Relaxed crystal structures

Ni9Ge (P4/m), relaxed in PBEsol:
{"group": "P4/m", "cell": {"a": 5.497, "c": 3.507}, "sites": [["Ge", "1a", 0, 0, 0], ["Ni", "1d", 0.5, 0.5, 0.5], ["Ni", "4j", 0.2009, 0.3992, 0], ["Ni", "4k", 0.697, 0.8982, 0.5]]}

Ni9Ge (Cmmm), relaxed in r2SCAN:
{"group": "Cmmm", "cell": {"a": 3.513, "b": 17.435, "c": 3.51}, "sites": [["Ge", "2a", 0, 0, 0], ["Ni", "2c", 0.5, 0, 0.5], ["Ni", "4i", 0, 0.3977, 0], ["Ni", "4j", 0, 0.1016, 0.5], ["Ni", "4i", 0, 0.202, 0], ["Ni", "4j", 0, 0.2996, 0.5]]}

Ba2Ni17 (R-3m), relaxed in r2SCAN:
{"group": "R-3m", "cell": {"a": 8.505, "c": 12.137}, "sites": [["Ba", "6c", 0, 0, 0.3485], ["Ni", "6c", 0, 0, 0.096], ["Ni", "9d", 0.5, 0, 0.5], ["Ni", "18f", 0.2782, 0, 0], ["Ni", "18h", 0.5073, 0.4927, 0.1572]]}

BaNi9 (P-3), relaxed in r2SCAN:
{"group": "P-3", "cell": {"a": 4.249, "c": 19.247}, "sites": [["Ba", "2d", "1/3", "2/3", 0.3927], ["Ni", "6g", 0.3336, -0.0004, 0.0522], ["Ni", "2c", 0, 0, 0.1562], ["Ni", "2d", "1/3", "2/3", 0.1574], ["Ni", "2d", "1/3", "2/3", 0.8438], ["Ni", "6g", 0.675, 0.0082, 0.2608]]}

BaNi9 (P-3), relaxed in r2SCAN:
{"group": "P-3", "cell": {"a": 4.256, "c": 29.114}, "sites": [["Ba", "2d", "1/3", "2/3", 0.3633], ["Ba", "1b", 0, 0, 0.5], ["Ni", "1a", 0, 0, 0], ["Ni", "2d", "1/3", "2/3", 0.0001], ["Ni", "6g", 0.3333, -0.0001, 0.069], ["Ni", "6g", 0.6661, -0.0006, 0.138], ["Ni", "2c", 0, 0, 0.2067], ["Ni", "2d", "1/3", "2/3", 0.2074], ["Ni", "2d", "1/3", "2/3", 0.7933], ["Ni", "6g", 0.3334, 0.0085, 0.2757]]}

Ni9Ge (P4/mmm), relaxed in r2SCAN:
{"group": "P4/mmm", "cell": {"a": 3.504, "c": 34.952}, "sites": [["Ge", "2g", 0, 0, 0.051], ["Ge", "2g", 0, 0, 0.1532], ["Ni", "2f", 0, 0.5, 0], ["Ni", "2h", 0.5, 0.5, 0.051], ["Ni", "4i", 0, 0.5, 0.102], ["Ni", "2h", 0.5, 0.5, 0.1527], ["Ni", "4i", 0, 0.5, 0.204], ["Ni", "2g", 0, 0, 0.2541], ["Ni", "2h", 0.5, 0.5, 0.253], ["Ni", "4i", 0, 0.5, 0.3026], ["Ni", "2g", 0, 0, 0.3518], ["Ni", "2h", 0.5, 0.5, 0.3522], ["Ni", "4i", 0, 0.5, 0.4014], ["Ni", "2g", 0, 0, 0.4507], ["Ni", "2h", 0.5, 0.5, 0.4506], ["Ni", "2e", 0, 0.5, 0.5]]}

Ni9Ge (R-3m), relaxed in r2SCAN:
{"group": "R-3m", "cell": {"a": 4.949, "c": 60.763}, "sites": [["Ge", "6c", 0, 0, 0.3503], ["Ge", "6c", 0, 0, 0.0508], ["Ni", "18h", 0.5001, 0.4999, 0.3502], ["Ni", "18h", 0.501, 0.499, 0.0508], ["Ni", "6c", 0, 0, 0.2487], ["Ni", "18h", 0.4988, 0.5012, 0.2491], ["Ni", "6c", 0, 0, 0.4508], ["Ni", "18h", 0.5002, 0.4998, 0.4506], ["Ni", "6c", 0, 0, 0.1501], ["Ni", "18h", 0.5, 0.5, 0.1502]]}
